Relaxed surfaces of Ga5Hf14C10Sc2Br (P-6m2)

Miller indices refer to the conventional cell with roughly a = 3.3 Å, c = 51.9 Å. A slab's termination, or an adsorbate's site, needn't be the most stable one. Unless it was free, the lattice is the bulk crystal's, which may come from another functional.

A (0001) slab (2 Br, 20 C, 10 Ga, 28 Hf and 4 Sc atoms), relaxed in r2SCAN:
64
Lattice="3.305 0 0 0 5.7245 0 0 0 66.9284" pbc="T T F"
Br 0 0.077 7.615
Sc 1.653 4.807 9.647
Sc 0 1.865 9.7
C 0 3.81 10.732
C 1.653 0.954 10.782
Hf 1.653 2.864 12.192
Hf 0 5.718 12.211
C 0 1.906 13.483
C 1.653 4.765 13.482
Hf 1.653 0.953 14.794
Hf 0 3.81 14.791
C 1.653 2.858 16.219
C 0 5.721 16.218
Hf 0 1.903 17.378
Hf 1.653 4.765 17.376
Ga 1.653 0.948 19.61
Ga 0 3.819 19.61
Hf 0 1.906 21.82
Hf 1.653 4.769 21.822
C 1.653 2.861 23.068
C 0 5.723 23.069
Hf 1.653 0.954 24.307
Hf 0 3.816 24.307
Ga 0 1.907 26.533
Ga 1.653 4.768 26.533
Hf 1.653 0.953 28.757
Hf 0 3.815 28.757
C 1.653 2.86 29.998
C 0 5.723 29.998
Hf 0 1.906 31.238
Hf 1.653 4.768 31.238
Ga 1.653 0.953 33.464
Ga 0 3.815 33.464
Hf 0 1.906 35.69
Hf 1.653 4.768 35.691
C 1.653 2.861 36.93
C 0 5.723 36.93
Hf 1.653 0.953 38.171
Hf 0 3.815 38.171
Ga 0 1.906 40.395
Ga 1.653 4.769 40.395
Hf 1.653 0.953 42.622
Hf 0 3.816 42.622
C 1.653 2.861 43.86
C 0 5.723 43.861
Hf 0 1.906 45.106
Hf 1.653 4.768 45.108
Ga 1.653 0.956 47.318
Ga 0 3.81 47.318
Hf 1.653 4.766 49.55
Hf 0 1.903 49.552
C 1.653 2.859 50.711
C 0 5.72 50.709
Hf 1.653 0.948 52.137
Hf 0 3.815 52.135
C 0 1.903 53.447
C 1.653 4.768 53.445
Hf 0 0.002 54.736
Hf 1.653 2.855 54.717
C 0 3.816 56.147
C 1.653 0.948 56.197
Sc 1.653 4.727 57.228
Sc 0 1.945 57.281
Br 1.653 2.94 59.313

A (10-10) slab (4 Br, 40 C, 20 Ga, 56 Hf and 8 Sc atoms), relaxed in r2SCAN with the first 80 atoms held:
128
Lattice="3.305 0 0 0 51.9284 0 0 0 31.2194" pbc="T T F"
Hf 1.653 4.707 12.27
Hf 1.653 9.161 12.27
Hf 1.653 18.671 12.27
C 1.653 22.704 12.27
C 1.653 29.225 12.27
Hf 1.653 33.257 12.27
Hf 1.653 42.767 12.27
Hf 1.653 47.221 12.27
C 0 3.467 13.225
C 0 10.4 13.225
C 0 17.244 13.225
Hf 0 21.259 13.225
Br 0 25.964 13.225
Hf 0 30.669 13.225
C 0 34.684 13.225
C 0 41.529 13.225
C 0 48.461 13.225
Hf 1.653 2.228 14.179
Ga 1.653 6.933 14.179
Hf 1.653 11.647 14.179
Hf 1.653 16.086 14.179
C 1.653 19.978 14.179
Sc 1.653 23.775 14.179
Sc 1.653 28.153 14.179
C 1.653 31.95 14.179
Hf 1.653 35.843 14.179
Hf 1.653 40.281 14.179
Ga 1.653 44.995 14.179
Hf 1.653 49.701 14.179
Ga 0 0 15.133
Hf 0 4.707 15.133
Hf 0 9.161 15.133
Ga 0 13.856 15.133
Hf 0 18.671 15.133
C 0 22.704 15.133
C 0 29.225 15.133
Hf 0 33.257 15.133
Ga 0 38.072 15.133
Hf 0 42.767 15.133
Hf 0 47.221 15.133
C 1.653 3.467 16.087
C 1.653 10.4 16.087
C 1.653 17.244 16.087
Hf 1.653 21.259 16.087
Br 1.653 25.964 16.087
Hf 1.653 30.669 16.087
C 1.653 34.684 16.087
C 1.653 41.529 16.087
C 1.653 48.461 16.087
Hf 0 2.228 17.041
Ga 0 6.933 17.041
Hf 0 11.647 17.041
Hf 0 16.086 17.041
C 0 19.978 17.041
Sc 0 23.775 17.041
Sc 0 28.153 17.041
C 0 31.95 17.041
Hf 0 35.843 17.041
Hf 0 40.281 17.041
Ga 0 44.995 17.041
Hf 0 49.701 17.041
Ga 1.653 0 17.995
Hf 1.653 4.707 17.995
Hf 1.653 9.161 17.995
Ga 1.653 13.856 17.995
Hf 1.653 18.671 17.995
C 1.653 22.704 17.995
C 1.653 29.225 17.995
Hf 1.653 33.257 17.995
Ga 1.653 38.072 17.995
Hf 1.653 42.767 17.995
Hf 1.653 47.221 17.995
C 0 3.467 18.949
C 0 10.4 18.949
C 0 17.244 18.949
Hf 0 21.259 18.949
Hf 0 30.669 18.949
C 0 34.684 18.949
C 0 41.529 18.949
C 0 48.461 18.949
Br 0 25.964 7.047
Sc 1.653 23.765 8.43
Sc 1.653 28.163 8.43
C 0 22.727 9.328
C 0 29.202 9.328
Br 1.653 25.964 10.198
Hf 1.653 21.328 10.482
Hf 1.653 30.6 10.482
C 0 19.968 11.261
Sc 0 23.808 11.302
Sc 0 28.12 11.302
C 0 31.961 11.261
Ga 0 6.934 11.706
Ga 0 44.994 11.706
Hf 1.653 2.206 19.874
Ga 1.653 6.932 19.855
Hf 1.653 11.665 19.881
Hf 1.653 16.04 19.894
C 1.653 19.988 19.933
C 1.653 31.941 19.933
Hf 1.653 35.889 19.894
Hf 1.653 40.264 19.881
Ga 1.653 44.996 19.855
Hf 1.653 49.722 19.874
Hf 0 18.631 20.717
Hf 0 33.298 20.717
Ga 0 0 20.825
Hf 0 4.72 20.792
Hf 0 9.143 20.789
Hf 0 42.785 20.789
Hf 0 47.209 20.792
Ga 0 13.853 20.874
Ga 0 38.075 20.874
C 1.653 3.519 21.811
C 1.653 10.339 21.815
C 1.653 17.292 21.813
C 1.653 34.637 21.813
C 1.653 41.59 21.815
C 1.653 48.409 21.811
Hf 0 2.26 22.608
Hf 0 11.587 22.62
Hf 0 16.134 22.638
Hf 0 35.794 22.638
Hf 0 40.341 22.62
Hf 0 49.668 22.608
Ga 1.653 0 23.209
Ga 1.653 13.846 23.243
Ga 1.653 38.082 23.243

A (10-11) slab (4 Br, 40 C, 20 Ga, 56 Hf and 8 Sc atoms), relaxed in r2SCAN with the first 79 atoms held:
128
Lattice="3.305 0 0 1.6525 52.0072 0 0 0 30.7859" pbc="T T F"
Hf 1.653 18.381 11.862
C 3.305 3.147 11.978
C 1.653 22.407 12.084
Hf 3.305 40.01 12.098
C 3.305 10.069 12.359
C 1.653 28.918 12.443
Ga 3.305 44.717 12.358
Hf 3.305 49.415 12.617
C 3.305 16.903 12.736
Hf 1.653 32.944 12.665
Hf 1.653 1.857 12.862
Ga 1.653 37.752 12.93
Hf 3.305 20.912 12.957
Ga 1.653 6.555 13.121
Br 3.305 25.61 13.216
Hf 1.653 42.44 13.188
Hf 1.653 11.262 13.381
Hf 1.653 46.887 13.433
Hf 3.305 30.308 13.475
Hf 1.653 15.694 13.625
C 3.305 34.317 13.696
Ga 1.653 51.587 13.692
C 1.653 19.581 13.839
Hf 3.305 4.28 13.951
Sc 1.653 23.371 14.048
C 3.305 41.151 14.072
Hf 3.305 8.727 14.196
Sc 1.653 27.743 14.289
Ga 3.305 13.415 14.455
C 1.653 31.534 14.498
C 3.305 48.073 14.454
Hf 3.305 18.223 14.72
Hf 1.653 35.421 14.712
C 1.653 2.989 14.836
C 3.305 22.249 14.942
Hf 1.653 39.852 14.956
C 1.653 9.911 15.217
Ga 1.653 44.559 15.216
C 3.305 28.76 15.301
Hf 3.305 32.786 15.522
Hf 1.653 49.258 15.475
C 1.653 16.745 15.594
Hf 3.305 1.699 15.72
Hf 1.653 20.754 15.815
Ga 3.305 37.594 15.787
Ga 3.305 6.398 15.979
Hf 3.305 42.283 16.046
Br 1.653 25.452 16.074
Hf 3.305 11.105 16.238
Hf 1.653 30.15 16.333
Hf 3.305 46.729 16.291
Hf 3.305 15.536 16.483
C 1.653 34.159 16.554
Ga 3.305 51.43 16.55
C 3.305 19.423 16.697
Hf 1.653 4.123 16.809
Sc 3.305 23.214 16.906
C 1.653 40.993 16.93
Hf 1.653 8.569 17.054
Sc 3.305 27.586 17.147
Ga 1.653 13.258 17.313
C 1.653 47.915 17.312
C 3.305 31.376 17.356
Hf 1.653 18.066 17.578
Hf 3.305 35.263 17.57
C 3.305 2.832 17.694
C 1.653 22.092 17.8
Hf 3.305 39.695 17.814
C 3.305 9.754 18.075
Ga 3.305 44.402 18.074
C 1.653 28.603 18.158
Hf 3.305 49.1 18.333
Hf 1.653 32.629 18.38
C 3.305 16.588 18.452
Hf 1.653 1.542 18.578
Ga 1.653 37.437 18.645
Hf 3.305 20.597 18.673
Ga 1.653 6.24 18.837
Hf 1.653 42.125 18.904
Br 3.305 25.95 7.047
Sc 1.653 23.677 8.307
Sc 1.653 28.066 8.547
C 3.305 22.591 9.146
C 3.305 29.051 9.503
Ga 1.653 44.85 9.97
Hf 1.653 21.131 10.223
Br 1.653 25.775 10.193
Hf 3.305 42.578 10.455
Ga 3.305 6.69 10.7
Hf 1.653 30.391 10.733
Hf 3.305 47.053 10.701
C 3.305 19.729 10.925
Hf 1.653 4.435 11.224
Sc 3.305 23.563 11.176
C 1.653 41.272 11.177
Sc 3.305 27.869 11.414
Hf 1.653 8.874 11.468
C 3.305 31.7 11.583
C 1.653 48.281 11.556
Hf 1.653 10.969 19.079
Hf 3.305 29.985 19.095
Hf 1.653 46.558 19.095
Hf 1.653 15.334 19.328
C 3.305 33.955 19.391
Ga 1.653 51.274 19.381
Hf 3.305 3.987 19.613
C 1.653 19.273 19.586
Hf 3.305 8.404 19.849
C 3.305 40.853 19.836
Ga 3.305 13.1 20.187
C 1.653 31.197 20.215
C 3.305 47.696 20.185
Hf 3.305 17.875 20.293
Hf 1.653 35.132 20.394
C 1.653 2.737 20.573
Hf 1.653 39.538 20.554
C 1.653 9.541 20.937
Hf 1.653 48.915 21.043
Hf 3.305 32.481 21.078
Hf 3.305 1.431 21.292
C 1.653 16.478 21.313
Ga 3.305 37.352 21.392
Hf 3.305 10.745 21.808
Ga 3.305 51.144 21.767
Hf 3.305 15.278 22.074
C 1.653 33.777 22.308
Ga 1.653 12.963 22.557
Hf 3.305 34.92 22.998
